Relaxed point defects in Cu2HgSiS4 (Pmn21)

Each is one defect in a periodic cell, named by the atoms that it adds and removes. Nearby atoms may have rearranged, and its site needn't be the most stable one. Unless it was free, the lattice is the bulk crystal's, which may come from another functional.

Co in place of one Cu atom (CoCu15Hg8S32Si8, charge +2, atomic moments summing to 1.9 μB), relaxed in r2SCAN:
64
Lattice="7.6095 6.4474 -6.2665 7.6095 -6.4474 -6.2665 -7.6095 6.4474 -6.2665" pbc="T T T"
Cu 5.691 5.326 -15.674
Si 3.795 8.499 -15.656
S 3.803 4.133 -15.125
S 5.484 7.47 -14.823
S 7.604 4.603 -14.648
Cu 5.719 1.135 -12.553
Hg 3.836 4.241 -12.591
Co 1.872 1.115 -12.492
Cu 9.496 1.133 -12.543
Cu 13.334 1.107 -12.528
Si 0.015 4.427 -12.526
Si 7.609 4.4 -12.507
Cu 1.885 7.571 -12.545
Cu 5.716 7.578 -12.54
S -0.012 2.317 -11.973
S 7.603 2.318 -11.988
S 0.007 8.769 -11.982
S 1.71 5.422 -11.693
S 5.913 5.432 -11.688
S 3.807 1.846 -11.523
S 11.418 1.856 -11.528
S 3.795 8.3 -11.521
Cu 1.913 -1.118 -9.411
Cu 5.694 -1.122 -9.4
Cu 9.531 -1.115 -9.415
Hg -0.025 2.25 -9.375
Hg 7.618 2.257 -9.447
Cu -1.917 5.318 -9.415
Cu 1.914 5.329 -9.405
Cu 5.681 5.328 -9.407
Si -3.781 8.501 -9.373
Si 3.793 8.497 -9.377
Hg 0.006 8.708 -9.431
Si 3.795 2.04 -9.35
S 3.803 -2.316 -8.855
S -3.812 4.134 -8.859
S 3.798 4.124 -8.866
S 2.098 1.019 -8.552
S 5.502 1.028 -8.56
S 9.715 1.028 -8.562
S -2.097 7.468 -8.563
S 2.101 7.477 -8.559
S 5.486 7.471 -8.553
S 7.617 -1.847 -8.395
S -0.001 4.604 -8.386
S 7.593 4.6 -8.391
Hg 3.784 -2.251 -6.31
Cu 1.878 1.128 -6.269
Cu 5.725 1.123 -6.27
Hg -3.716 4.158 -6.324
Hg 3.779 4.17 -6.311
Si 7.574 4.394 -6.257
Si 0.01 4.411 -6.24
S -0.002 2.321 -5.722
S 1.688 -1.017 -5.416
S 5.92 -1.039 -5.432
S -5.914 5.409 -5.433
S -1.682 5.436 -5.417
S 1.707 5.428 -5.432
S 5.89 5.408 -5.428
S 3.797 1.828 -5.239
Hg -0.07 2.268 -3.193
Cu 1.902 -1.115 -3.132
S 2.099 1.042 -2.282

Co in place of one Cu atom (CoCu15Hg8S32Si8, charge +4, atomic moments summing to 1.9 μB), relaxed in r2SCAN:
64
Lattice="7.6095 6.4474 -6.2665 7.6095 -6.4474 -6.2665 -7.6095 6.4474 -6.2665" pbc="T T T"
Cu 5.685 5.314 -15.674
S 3.801 4.131 -15.128
S 5.487 7.469 -14.827
S 7.603 4.603 -14.656
Cu 5.729 1.146 -12.555
Hg 3.822 4.233 -12.586
Co 1.871 1.115 -12.484
Cu 9.488 1.143 -12.535
Cu 13.338 1.116 -12.526
Si 0.011 4.414 -12.521
Si 7.607 4.4 -12.508
Cu 1.878 7.58 -12.54
Cu 5.726 7.581 -12.538
S -0.01 2.31 -11.968
S 7.604 2.318 -11.976
S 0.004 8.764 -11.975
S 1.704 5.424 -11.696
S 5.905 5.426 -11.69
S 3.812 1.853 -11.544
S 11.416 1.857 -11.536
S 3.798 8.292 -11.526
Cu 1.912 -1.126 -9.41
Cu 5.686 -1.127 -9.4
Cu 9.531 -1.123 -9.413
Si 3.794 2.036 -9.377
Si 11.407 2.053 -9.395
Hg -0.018 2.247 -9.386
Hg 7.613 2.257 -9.439
Cu -1.924 5.318 -9.41
Cu 1.922 5.33 -9.402
Cu 5.674 5.326 -9.397
Si -3.801 8.489 -9.377
Si 3.798 8.493 -9.378
Hg 0.01 8.703 -9.42
S 3.8 -2.311 -8.856
S -3.813 4.142 -8.854
S 3.795 4.125 -8.865
S 2.103 1.02 -8.55
S 5.496 1.027 -8.564
S 9.717 1.029 -8.563
S -2.108 7.474 -8.565
S 2.108 7.475 -8.553
S 5.489 7.474 -8.55
S 7.616 -1.844 -8.397
S 0.001 4.603 -8.401
S 7.595 4.604 -8.395
Hg 3.785 -2.248 -6.305
Cu 1.872 1.133 -6.258
Cu 5.733 1.13 -6.266
Hg -3.718 4.159 -6.317
Hg 3.789 4.175 -6.31
Si 0.007 4.416 -6.252
Si 7.588 4.394 -6.258
S -0.003 2.325 -5.715
S 1.687 -1.021 -5.414
S 5.922 -1.034 -5.433
S -5.908 5.41 -5.444
S -1.683 5.44 -5.423
S 1.707 5.426 -5.438
S 5.898 5.409 -5.435
S 3.802 1.827 -5.25
Hg -0.055 2.267 -3.176
Cu 1.908 -1.117 -3.124
S 2.092 1.04 -2.267

Co in place of one Cu atom (CoCu15Hg8S32Si8, atomic moments summing to 1.9 μB), loosely relaxed in r2SCAN:
64
Lattice="7.6095 6.4474 -6.2665 7.6095 -6.4474 -6.2665 -7.6095 6.4474 -6.2665" pbc="T T T"
Cu 5.689 5.331 -15.68
Si 3.801 8.492 -15.635
S 3.801 4.124 -15.118
S 5.487 7.468 -14.81
S 7.601 4.595 -14.645
Co 1.896 1.118 -12.651
Hg 3.839 4.154 -12.564
Cu 5.678 1.137 -12.53
Cu 9.498 1.129 -12.534
Cu 13.372 1.139 -12.513
Si 0.026 4.393 -12.499
Si 7.605 4.398 -12.51
Cu 1.901 7.563 -12.548
Cu 5.72 7.568 -12.534
Si -0.015 10.861 -12.507
S 0.063 2.295 -11.962
S 7.593 2.315 -11.988
S 0.025 8.782 -11.979
S 1.718 5.419 -11.689
S 5.916 5.423 -11.684
S 3.741 1.814 -11.51
S 11.426 1.846 -11.506
S 3.809 8.31 -11.506
Cu 1.901 -1.103 -9.411
Cu 5.696 -1.117 -9.402
Cu 9.524 -1.122 -9.407
Si 3.786 2.04 -9.358
Hg -0.045 2.293 -9.427
Hg 7.601 2.256 -9.44
Cu -1.916 5.326 -9.408
Cu 1.924 5.333 -9.409
Cu 5.694 5.346 -9.405
Si -3.789 8.501 -9.404
Si 3.798 8.503 -9.369
Hg -0.008 8.702 -9.434
S 3.795 -2.309 -8.855
S 3.81 4.127 -8.86
S -3.802 4.124 -8.842
S 5.496 1.029 -8.553
S 9.71 1.029 -8.56
S -2.118 7.473 -8.552
S 2.106 7.48 -8.551
S 2.089 1.037 -8.547
S 5.49 7.484 -8.535
S 7.613 -1.855 -8.369
S 0.005 4.623 -8.367
S 7.604 4.6 -8.377
Hg 3.803 -2.268 -6.314
Cu 1.895 1.122 -6.275
Cu 5.751 1.104 -6.271
Hg -3.85 4.209 -6.285
Hg 3.788 4.187 -6.316
Si -0.006 4.414 -6.235
S 0.004 2.323 -5.734
S 5.928 -1.056 -5.417
S 1.695 -1.034 -5.433
S -1.703 5.423 -5.414
S 1.694 5.425 -5.415
S 5.896 5.421 -5.424
S -5.941 5.48 -5.416
S 3.826 1.843 -5.268
Cu 1.912 -1.164 -3.163
Hg -0.063 2.286 -3.207
S 2.099 1.019 -2.398

Co in place of one Cu atom (CoCu15Hg8S32Si8, charge -2), loosely relaxed in r2SCAN:
64
Lattice="7.6095 6.4474 -6.2665 7.6095 -6.4474 -6.2665 -7.6095 6.4474 -6.2665" pbc="T T T"
Cu 5.75 5.481 -15.624
Si 3.911 8.53 -15.61
S 3.926 4.167 -15.1
S 5.664 7.637 -14.882
S 7.624 4.616 -14.601
Hg 3.048 3.669 -12.695
Cu 13.168 1.075 -12.594
Cu 5.707 7.498 -12.583
Cu 1.922 7.6 -12.575
Cu 5.792 1.137 -12.496
Cu 9.484 1.096 -12.539
Si 7.517 4.434 -12.452
Si -0.061 10.951 -12.48
Co 1.834 1.503 -12.193
S 7.63 2.336 -11.947
S 0.053 8.867 -11.948
S 5.74 5.314 -11.786
S 1.573 -0.794 -11.655
S 1.493 5.556 -11.636
S 3.807 8.364 -11.557
S 11.377 1.894 -11.494
S 3.87 1.33 -11.296
Hg 0.764 2.332 -9.977
Cu 5.653 -1.136 -9.455
Cu 9.672 -1.116 -9.472
Cu 5.655 5.26 -9.518
Cu 1.906 -1.11 -9.39
Hg 7.709 2.272 -9.396
Cu 1.859 5.236 -9.397
Cu -1.888 5.296 -9.362
Si 3.772 8.443 -9.412
Hg 0.023 8.743 -9.397
Si -3.724 8.519 -9.267
Si 3.882 1.872 -9.249
S 3.797 -2.369 -8.858
S 3.798 4.017 -8.902
S -3.815 4.164 -8.807
S 9.814 1.044 -8.562
S 2.078 7.431 -8.568
S 5.411 7.375 -8.631
S 7.654 -1.536 -8.468
S 5.654 1.026 -8.454
S -2.021 7.458 -8.509
S -0.018 4.402 -8.374
S 7.57 4.643 -8.353
S 2.312 0.863 -8.255
S 7.462 -4.106 -6.406
Si 7.515 -1.93 -6.375
Hg 3.795 4.097 -6.368
Hg 3.681 -2.205 -6.306
Cu 5.776 1.157 -6.167
Hg -3.961 4.348 -6.222
Si 0.016 4.305 -6.245
Cu 1.863 1.116 -6.072
S -0.027 2.267 -5.574
S -1.655 5.365 -5.46
S 1.719 5.375 -5.466
S 5.813 -1.052 -5.414
S 5.818 5.433 -5.395
S 1.613 -1.043 -5.297
S 3.827 1.818 -5.122
Cu 1.908 -1.002 -3.003
Hg 0.03 2.36 -2.996
S 2.23 1.076 -2.029

Co in place of one Cu atom (CoCu15Hg8S32Si8, charge -4, atomic moments summing to 1.9 μB), relaxed in r2SCAN:
64
Lattice="7.6095 6.4474 -6.2665 7.6095 -6.4474 -6.2665 -7.6095 6.4474 -6.2665" pbc="T T T"
Cu 5.618 5.199 -15.684
Si 3.751 8.417 -15.62
S 3.762 4.044 -14.948
S 5.334 7.319 -14.833
S 7.612 4.579 -14.647
Cu 5.652 7.61 -12.581
Cu 5.804 1.14 -12.508
Cu 9.511 1.06 -12.499
Co 1.748 1.225 -12.537
Cu 13.409 1.157 -12.479
Si 7.651 4.47 -12.506
Cu 1.892 7.666 -12.543
Hg 3.813 3.958 -12.391
Si -0.039 4.518 -12.424
S 7.641 2.373 -11.969
S -0.019 8.819 -11.967
S -0.002 2.427 -11.758
S 6.065 5.557 -11.704
S 1.578 5.594 -11.649
S 3.786 1.25 -11.516
S 11.405 1.85 -11.496
S 3.82 8.349 -11.474
S 3.847 4.053 -9.752
Si 3.837 1.889 -9.497
Cu 1.877 -1.1 -9.443
Hg 7.594 2.244 -9.414
Cu 2.007 5.319 -9.399
Cu 5.697 5.41 -9.414
Hg 0.033 8.608 -9.399
Cu 9.474 -1.246 -9.313
Cu 5.719 -1.13 -9.338
Cu -1.974 5.263 -9.343
Si -3.833 8.416 -9.282
Si 3.884 8.5 -9.32
Hg -0.058 2.519 -9.194
S 3.791 -2.303 -8.844
S -3.823 4.046 -8.799
S 2.246 0.963 -8.513
S 5.543 1.046 -8.503
S 9.643 1.001 -8.545
S -2.088 7.482 -8.502
S 2.182 7.508 -8.521
S 5.517 7.499 -8.487
S 7.552 4.604 -8.358
S 0.047 5.181 -8.311
S 7.554 -1.877 -8.235
Hg 3.754 4.062 -6.927
S -0.015 2.363 -6.542
Hg 3.819 -2.242 -6.299
Si 0.068 4.504 -6.302
Cu 1.909 1.16 -6.216
Cu 5.664 1.186 -6.195
Hg -3.842 4.331 -6.204
Si 7.506 4.45 -6.206
S 1.753 -1.015 -5.402
S -1.639 5.354 -5.353
S 5.872 5.449 -5.381
S -6.009 5.481 -5.44
S 5.829 -0.988 -5.342
S 1.681 5.405 -5.298
S 3.771 1.837 -5.098
Hg 0.213 2.275 -3.733
Cu 1.898 -1.191 -3.116
S 2.205 0.862 -2.149

Co in place of one Cu atom (CoCu15Hg8S32Si8, charge -3, atomic moments summing to 1.1 μB), loosely relaxed in r2SCAN:
64
Lattice="7.6095 6.4474 -6.2665 7.6095 -6.4474 -6.2665 -7.6095 6.4474 -6.2665" pbc="T T T"
Si 3.816 8.54 -15.654
Cu 5.721 5.348 -15.635
S 3.869 4.112 -15.09
S 5.514 7.533 -14.839
S 7.664 4.602 -14.65
Cu 13.305 1.155 -12.582
Cu 5.722 7.607 -12.569
Cu 1.895 7.706 -12.615
Cu 9.511 1.09 -12.525
Cu 5.849 1.161 -12.484
Hg 3.186 3.65 -12.52
Si 7.596 4.477 -12.501
Co 1.929 1.355 -12.345
S -0.039 2.389 -12.034
S 7.665 2.38 -11.957
S 0.015 8.893 -11.964
S 5.909 5.461 -11.817
S 1.472 5.677 -11.661
S 13.513 -0.912 -11.622
S 11.409 1.904 -11.521
S 3.811 8.353 -11.528
S 3.911 1.061 -11.34
S 3.781 4.073 -9.815
Hg 0.064 2.254 -9.494
Cu 5.691 5.351 -9.51
Cu 9.573 -1.163 -9.401
Cu 5.717 -1.075 -9.398
Cu 1.91 -1.039 -9.442
Si 3.845 1.988 -9.438
Hg 7.587 2.3 -9.418
Cu -1.884 5.333 -9.372
Cu 1.923 5.35 -9.396
Si 3.825 8.516 -9.392
Hg 0.006 8.693 -9.423
Si -3.771 8.474 -9.289
S 3.803 -2.295 -8.867
S -3.808 4.157 -8.84
S 9.733 1.05 -8.594
S 5.515 7.491 -8.597
S 2.138 1.065 -8.48
S 5.536 1.057 -8.466
S -2.044 7.468 -8.464
S 2.146 7.486 -8.543
S 7.604 -1.834 -8.378
S 0.051 4.576 -8.358
S 7.548 4.646 -8.366
Hg 3.924 3.924 -6.857
Hg 3.756 -2.174 -6.304
Si 7.549 -1.926 -6.233
Cu 1.894 1.196 -6.231
Cu 5.701 1.328 -6.206
Hg -3.84 4.351 -6.221
Si 0.117 4.403 -6.202
Si 7.515 4.536 -6.204
S 0.007 2.319 -5.698
S -5.986 5.56 -5.459
S 1.687 -1.002 -5.382
S 5.824 -0.992 -5.413
S -1.591 5.362 -5.42
S 1.754 5.417 -5.398
S 3.779 1.57 -5.037
Hg 0.172 2.221 -3.158
Cu 1.882 -1.058 -3.076
S 2.15 1.027 -2.075

Co in place of one Cu atom (CoCu15Hg8S32Si8, charge -1, atomic moments summing to 1.1 μB), loosely relaxed in r2SCAN:
64
Lattice="7.6095 6.4474 -6.2665 7.6095 -6.4474 -6.2665 -7.6095 6.4474 -6.2665" pbc="T T T"
Cu 5.692 5.433 -15.614
Si 3.878 8.51 -15.617
S 3.853 4.133 -15.07
S 5.619 7.598 -14.884
S 7.6 4.616 -14.607
Cu 13.108 1.028 -12.587
Cu 9.45 1.096 -12.559
Cu 5.71 7.58 -12.598
Cu 5.734 1.087 -12.507
Hg 3.762 4.075 -12.527
Si 7.58 4.409 -12.471
Cu 1.892 7.519 -12.55
Si -0.047 10.898 -12.476
Co 1.762 1.39 -12.152
S 7.592 2.326 -11.955
S 0.042 8.814 -11.952
S 1.646 5.365 -11.702
S 5.864 5.418 -11.707
S 1.618 -0.895 -11.65
S 11.336 1.884 -11.5
S 3.784 8.322 -11.55
S 3.832 1.747 -11.404
Hg 0.596 2.291 -9.885
Cu 9.614 -1.112 -9.453
Cu 1.9 -1.127 -9.389
Cu 5.629 -1.116 -9.447
Hg 7.728 2.271 -9.404
Cu 1.843 5.224 -9.41
Cu -1.901 5.297 -9.378
Cu 5.662 5.28 -9.439
Si 3.758 8.445 -9.409
Hg 0.008 8.735 -9.403
Si -3.756 8.482 -9.287
Si 3.883 1.98 -9.24
S 3.782 -2.369 -8.854
S 3.797 4.084 -8.822
S -3.824 4.152 -8.844
S 2.063 7.422 -8.582
S 5.42 7.407 -8.621
S 7.618 -1.625 -8.483
S 5.631 1.039 -8.509
S 9.789 1.023 -8.548
S -2.047 7.451 -8.521
S -0.039 4.456 -8.357
S 2.32 0.889 -8.328
S 7.582 4.624 -8.345
Si 7.551 -2.003 -6.387
S 7.401 -4.138 -6.315
Hg 3.764 -2.228 -6.305
Hg 3.767 4.134 -6.283
Hg -3.966 4.259 -6.293
Cu 5.763 1.133 -6.212
Si -0.024 4.344 -6.235
Cu 1.868 1.121 -6.127
S -0.021 2.29 -5.608
S 5.898 -1.043 -5.415
S -1.726 5.375 -5.447
S 1.679 5.401 -5.446
S 5.847 5.41 -5.381
S 1.654 -1.04 -5.334
S 3.822 1.819 -5.151
Cu 1.896 -1.017 -3.036
Hg 0.035 2.318 -3.03
S 2.195 1.071 -2.083

Co in place of one Cu atom (CoCu15Hg8S32Si8, charge +1, atomic moments summing to 2.8 μB), loosely relaxed in r2SCAN:
64
Lattice="7.6095 6.4474 -6.2665 7.6095 -6.4474 -6.2665 -7.6095 6.4474 -6.2665" pbc="T T T"
Cu 5.696 5.331 -15.681
Si 3.794 8.502 -15.648
S 3.804 4.137 -15.132
S 5.481 7.471 -14.821
S 7.605 4.603 -14.643
Cu 5.718 1.134 -12.552
Hg 3.842 4.237 -12.603
Co 1.87 1.113 -12.488
Cu 9.496 1.13 -12.54
Cu 13.336 1.106 -12.525
Si 0.018 4.434 -12.53
Si 7.611 4.403 -12.507
Cu 1.889 7.559 -12.548
Cu 5.716 7.568 -12.542
S -0.013 2.32 -11.973
S 7.603 2.319 -11.986
S 0.008 8.766 -11.984
S 1.714 5.416 -11.689
S 5.915 5.426 -11.685
S 3.805 1.846 -11.515
S 11.418 1.86 -11.52
S 3.797 8.295 -11.512
Cu 1.91 -1.111 -9.419
Cu 5.699 -1.12 -9.409
Cu 9.529 -1.111 -9.422
Hg -0.031 2.252 -9.37
Hg 7.617 2.256 -9.442
Cu -1.914 5.322 -9.417
Cu 1.913 5.337 -9.409
Cu 5.686 5.334 -9.412
Si -3.78 8.505 -9.367
Si 3.791 8.5 -9.373
Hg 0.004 8.715 -9.438
Si 3.796 2.044 -9.341
S 3.801 -2.311 -8.862
S -3.812 4.138 -8.856
S 3.8 4.128 -8.865
S 2.099 1.023 -8.551
S 5.501 1.027 -8.56
S 9.714 1.03 -8.561
S -2.099 7.468 -8.56
S 2.102 7.478 -8.555
S 5.482 7.47 -8.549
S 7.619 -1.844 -8.393
S 0.001 4.601 -8.381
S 7.596 4.596 -8.387
Hg 3.788 -2.253 -6.321
Cu 1.883 1.12 -6.273
Cu 5.724 1.113 -6.273
Hg -3.72 4.145 -6.326
Hg 3.773 4.159 -6.316
Si 7.568 4.388 -6.262
Si 0.009 4.407 -6.243
S -0.001 2.32 -5.727
S 1.692 -1.022 -5.414
S 5.923 -1.043 -5.426
S -5.919 5.407 -5.435
S -1.683 5.432 -5.417
S 1.704 5.426 -5.43
S 5.89 5.405 -5.426
S 3.799 1.824 -5.229
Hg -0.082 2.283 -3.206
Cu 1.903 -1.104 -3.136
S 2.099 1.046 -2.275
